Relaxed structures from a DFT study of the reaction Si2H6(g) → Si2H5* + H* (dissociative adsorption; Si2H5 goes to the Ge rest atom and H to the Ge adatom) at an adatom and the nearest rest atom (bare Ge and bare Ge) on clean Ge(111)-2×2 with adatoms

They can include metastable forms and reference structures, such as a clean host or a free molecule. Learned potentials proposed many of the starting structures, and made any amorphous part.

A slab (Ge99H18Si2), relaxed in r2SCAN+rVV10 with the first 36 atoms held:
119
Lattice="13.8573 0 0 6.9286 12.0007 0 0 0 30" pbc="T T F"
H 0 0 6
H 6.929 0 6
H 3.464 2 6
H 10.393 2 6
H 6.929 4 6
H 13.857 4 6
H 3.464 6 6
H 10.393 6 6
H 6.929 8.001 6
H 13.857 8.001 6
H 10.393 10.001 6
H 17.322 10.001 6
Ge 0 0 7.54
Ge 6.929 0 7.54
Ge 3.464 2 7.54
Ge 10.393 2 7.54
Ge 6.929 4 7.54
Ge 13.857 4 7.54
Ge 3.464 6 7.54
Ge 10.393 6 7.54
Ge 6.929 8.001 7.54
Ge 13.857 8.001 7.54
Ge 10.393 10.001 7.54
Ge 17.322 10.001 7.54
Ge 2.309 0 8.357
Ge 9.238 0 8.357
Ge 5.774 2 8.357
Ge 12.703 2 8.357
Ge 2.309 4 8.357
Ge 9.238 4 8.357
Ge 5.774 6 8.357
Ge 12.703 6 8.357
Ge 9.238 8.001 8.357
Ge 16.167 8.001 8.357
Ge 5.774 10.001 8.357
Ge 12.703 10.001 8.357
Ge 2.302 0.008 10.807
Ge 5.771 2 10.76
Ge 12.707 2.001 10.806
Ge 9.231 4.009 10.807
Ge 16.159 3.994 10.807
Ge 5.78 6.001 10.807
Ge 12.7 6.001 10.76
Ge 9.232 7.994 10.807
Ge 16.16 8.008 10.807
Ge 12.709 10.001 10.807
Ge 19.629 10.001 10.761
Ge 16.16 11.993 10.807
Ge 4.628 0.019 11.596
Ge 8.058 2 11.595
Ge 4.628 3.981 11.595
Ge 11.557 4.02 11.595
Ge 14.987 6 11.597
Ge 11.557 7.98 11.597
Ge 18.485 8.02 11.597
Ge 8.059 10 11.598
Ge 18.485 11.98 11.596
Ge 15.008 2 11.665
Ge 8.082 6.002 11.667
Ge 15.01 9.999 11.667
Ge 4.657 0.073 14.046
Ge 7.996 2.002 14.045
Ge 4.657 3.929 14.045
Ge 11.586 4.077 14.046
Ge 14.923 6.003 14.047
Ge 11.587 7.927 14.048
Ge 18.515 8.076 14.048
Ge 7.995 10.002 14.049
Ge 18.515 11.927 14.047
Ge 15.002 2.002 14.139
Ge 8.081 6.005 14.141
Ge 15.009 10 14.141
Ge 10.391 2.001 14.476
Ge 17.318 6.001 14.479
Ge 10.391 9.998 14.48
Ge 13.857 0.007 15.002
Ge 3.448 2 14.989
Ge 6.931 4.01 14.994
Ge 13.857 3.995 15.001
Ge 10.381 6.001 15.003
Ge 6.929 7.994 15.003
Ge 13.858 8.008 15.004
Ge 17.309 10.001 15.002
Ge 13.859 11.993 14.995
Ge 10.383 2.015 16.867
Ge 17.311 6.016 16.87
Ge 10.382 10.013 16.871
Ge 6.845 0.141 17.495
Ge 3.608 2.008 17.484
Ge 6.84 3.871 17.49
Ge 13.764 4.15 17.505
Ge 10.553 6.008 17.506
Ge 13.763 7.861 17.506
Ge 6.838 8.15 17.506
Ge 17.483 10.007 17.504
Ge 20.69 11.86 17.504
Ge 9.288 0.097 18.026
Ge 12.589 2.004 18.029
Ge 9.281 3.917 18.032
Ge 16.211 4.098 18.025
Ge 5.662 6.005 18.033
Ge 16.21 7.918 18.034
Ge 9.284 8.097 18.029
Ge 12.591 10.005 18.034
Ge 9.279 11.917 18.032
Ge 5.757 2.005 18.701
Ge 12.695 6.004 18.762
Ge 19.624 10.003 18.761
Ge 10.381 2.001 19.461
Ge 3.461 5.998 19.465
Ge 10.39 10.01 19.466
H 7.371 3.864 20.906
H 7.5 0.417 21.05
H 5.157 0.38 21.642
H 5.046 3.794 21.564
Si 6.411 3.314 21.902
Si 6.479 0.968 21.981
H 6.776 3.88 23.231
H 6.838 0.518 23.355

A slab (Ge99H18Si2), relaxed in r2SCAN+rVV10 with the first 36 atoms held:
119
Lattice="13.8573 0 0 6.9286 12.0007 0 0 0 30" pbc="T T F"
H 0 0 6
H 6.929 0 6
H 3.464 2 6
H 10.393 2 6
H 6.929 4 6
H 13.857 4 6
H 3.464 6 6
H 10.393 6 6
H 6.929 8.001 6
H 13.857 8.001 6
H 10.393 10.001 6
H 17.322 10.001 6
Ge 0 0 7.54
Ge 6.929 0 7.54
Ge 3.464 2 7.54
Ge 10.393 2 7.54
Ge 6.929 4 7.54
Ge 13.857 4 7.54
Ge 3.464 6 7.54
Ge 10.393 6 7.54
Ge 6.929 8.001 7.54
Ge 13.857 8.001 7.54
Ge 10.393 10.001 7.54
Ge 17.322 10.001 7.54
Ge 2.309 0 8.357
Ge 9.238 0 8.357
Ge 5.774 2 8.357
Ge 12.703 2 8.357
Ge 2.309 4 8.357
Ge 9.238 4 8.357
Ge 5.774 6 8.357
Ge 12.703 6 8.357
Ge 9.238 8.001 8.357
Ge 16.167 8.001 8.357
Ge 5.774 10.001 8.357
Ge 12.703 10.001 8.357
Ge 2.304 0.008 10.807
Ge 5.774 1.999 10.76
Ge 12.711 2 10.808
Ge 2.305 3.992 10.807
Ge 9.234 4.008 10.807
Ge 5.782 6 10.808
Ge 12.702 6 10.76
Ge 9.233 7.993 10.807
Ge 16.162 8.009 10.807
Ge 5.774 10.001 10.76
Ge 12.711 10.001 10.808
Ge 16.162 11.993 10.808
Ge 4.63 0.019 11.596
Ge 8.061 2 11.596
Ge 4.631 3.979 11.594
Ge 11.559 4.019 11.596
Ge 14.989 5.999 11.595
Ge 4.631 8.02 11.595
Ge 11.559 7.98 11.594
Ge 8.061 10 11.597
Ge 18.488 11.981 11.596
Ge 1.155 1.999 11.671
Ge 8.084 6 11.669
Ge 15.012 10 11.67
Ge 4.66 0.075 14.046
Ge 7.997 2.001 14.046
Ge 4.661 3.925 14.045
Ge 11.59 4.075 14.047
Ge 14.926 6 14.045
Ge 11.59 7.926 14.044
Ge 4.661 8.075 14.046
Ge 7.998 10.002 14.048
Ge 18.519 11.928 14.047
Ge 15.011 2.001 14.146
Ge 8.083 6.001 14.144
Ge 15.011 10.002 14.144
Ge 10.393 2 14.476
Ge 3.465 5.998 14.472
Ge 10.394 9.998 14.476
Ge 0.003 0.006 15.006
Ge 3.456 2 15.003
Ge 6.932 4.007 15.001
Ge 13.86 3.994 15.004
Ge 10.385 6 15.002
Ge 6.932 7.994 15
Ge 13.86 8.006 14.998
Ge 17.314 10.001 15
Ge 13.859 11.996 15.001
Ge 10.384 2.015 16.867
Ge 17.316 6.008 16.862
Ge 10.383 10.019 16.868
Ge 6.841 0.15 17.502
Ge 3.631 2.009 17.505
Ge 6.835 3.859 17.503
Ge 13.77 4.15 17.507
Ge 10.56 6.011 17.504
Ge 13.767 7.86 17.496
Ge 6.842 8.148 17.502
Ge 17.488 10.009 17.5
Ge 20.694 11.86 17.509
Ge 9.287 0.098 18.025
Ge 12.59 2.004 18.03
Ge 9.282 3.921 18.026
Ge 16.218 4.098 18.028
Ge 5.663 6.004 18.025
Ge 16.215 7.917 18.016
Ge 9.289 8.099 18.026
Ge 12.595 10.005 18.022
Ge 9.285 11.92 18.034
Ge 5.772 2.002 18.764
Ge 12.702 6.008 18.762
Ge 5.772 9.998 18.76
Ge 10.383 2.007 19.46
Ge 17.316 6.014 19.454
Ge 10.396 10.003 19.463
H 15.052 9.742 19.957
H 14.332 11.684 21.193
Si 14.97 10.346 21.314
H 17.965 11.424 21.455
H 14.11 9.47 22.153
Si 17.108 10.505 22.246
H 17.746 9.165 22.285
H 17.008 11.025 23.635

A slab (Ge99H18Si2), relaxed in r2SCAN+rVV10 with the first 36 atoms held:
119
Lattice="13.8573 0 0 6.9286 12.0007 0 0 0 30" pbc="T T F"
H 0 0 6
H 6.929 0 6
H 3.464 2 6
H 10.393 2 6
H 6.929 4 6
H 13.857 4 6
H 3.464 6 6
H 10.393 6 6
H 6.929 8.001 6
H 13.857 8.001 6
H 10.393 10.001 6
H 17.322 10.001 6
Ge 0 0 7.54
Ge 6.929 0 7.54
Ge 3.464 2 7.54
Ge 10.393 2 7.54
Ge 6.929 4 7.54
Ge 13.857 4 7.54
Ge 3.464 6 7.54
Ge 10.393 6 7.54
Ge 6.929 8.001 7.54
Ge 13.857 8.001 7.54
Ge 10.393 10.001 7.54
Ge 17.322 10.001 7.54
Ge 2.309 0 8.357
Ge 9.238 0 8.357
Ge 5.774 2 8.357
Ge 12.703 2 8.357
Ge 2.309 4 8.357
Ge 9.238 4 8.357
Ge 5.774 6 8.357
Ge 12.703 6 8.357
Ge 9.238 8.001 8.357
Ge 16.167 8.001 8.357
Ge 5.774 10.001 8.357
Ge 12.703 10.001 8.357
Ge 2.305 0.008 10.807
Ge 5.775 1.999 10.759
Ge 12.71 2.001 10.807
Ge 2.304 3.993 10.807
Ge 9.233 4.008 10.807
Ge 5.783 6.001 10.807
Ge 12.703 6 10.759
Ge 9.235 7.993 10.807
Ge 16.163 8.009 10.807
Ge 5.775 10 10.76
Ge 12.711 10 10.808
Ge 16.163 11.994 10.807
Ge 4.631 0.018 11.597
Ge 8.061 1.999 11.597
Ge 4.631 3.979 11.593
Ge 11.56 4.02 11.596
Ge 14.99 6.001 11.595
Ge 4.631 8.019 11.595
Ge 11.56 7.978 11.596
Ge 8.062 9.999 11.595
Ge 18.488 11.98 11.595
Ge 1.154 2 11.667
Ge 8.084 6 11.667
Ge 15.012 10.002 11.67
Ge 4.662 0.073 14.048
Ge 7.997 1.999 14.045
Ge 4.662 3.925 14.042
Ge 11.589 4.075 14.048
Ge 14.926 6.003 14.045
Ge 11.59 7.924 14.048
Ge 4.661 8.074 14.046
Ge 7.998 10 14.044
Ge 18.52 11.924 14.045
Ge 15.009 2.002 14.141
Ge 8.085 6.002 14.143
Ge 15.011 10.002 14.146
Ge 10.395 1.995 14.471
Ge 3.465 5.996 14.469
Ge 10.392 9.997 14.473
Ge 0.004 0.007 14.999
Ge 3.455 1.999 14.995
Ge 6.934 4.007 14.995
Ge 13.86 3.995 15
Ge 10.385 5.999 15.007
Ge 6.932 7.994 15.003
Ge 13.863 8.007 15.005
Ge 17.314 9.999 15.002
Ge 13.861 11.995 15.006
Ge 10.39 2.024 16.862
Ge 17.314 6.024 16.861
Ge 10.394 10.019 16.866
Ge 6.846 0.157 17.509
Ge 3.625 2.013 17.493
Ge 6.839 3.865 17.492
Ge 13.773 4.156 17.503
Ge 10.557 6.01 17.512
Ge 13.768 7.863 17.508
Ge 6.845 8.155 17.502
Ge 17.489 10.012 17.503
Ge 20.697 11.862 17.5
Ge 9.295 0.104 18.026
Ge 12.6 2.009 18.019
Ge 9.285 3.916 18.033
Ge 16.22 4.104 18.02
Ge 5.667 6.008 18.018
Ge 16.217 7.92 18.034
Ge 9.291 8.103 18.027
Ge 12.597 10.01 18.031
Ge 9.287 11.921 18.026
Ge 5.764 2.015 18.748
Ge 12.7 6.006 18.765
Ge 19.631 10.007 18.76
Ge 10.4 1.998 19.455
Ge 3.47 6.001 19.454
Ge 10.388 10.011 19.459
H 7.103 4.681 20.544
H 7.896 1.08 21.193
Si 7.709 4.227 21.825
H 9.167 4.513 21.783
Si 7.33 1.957 22.251
H 5.879 1.681 22.387
H 7.11 5.022 22.93
H 8 1.62 23.537
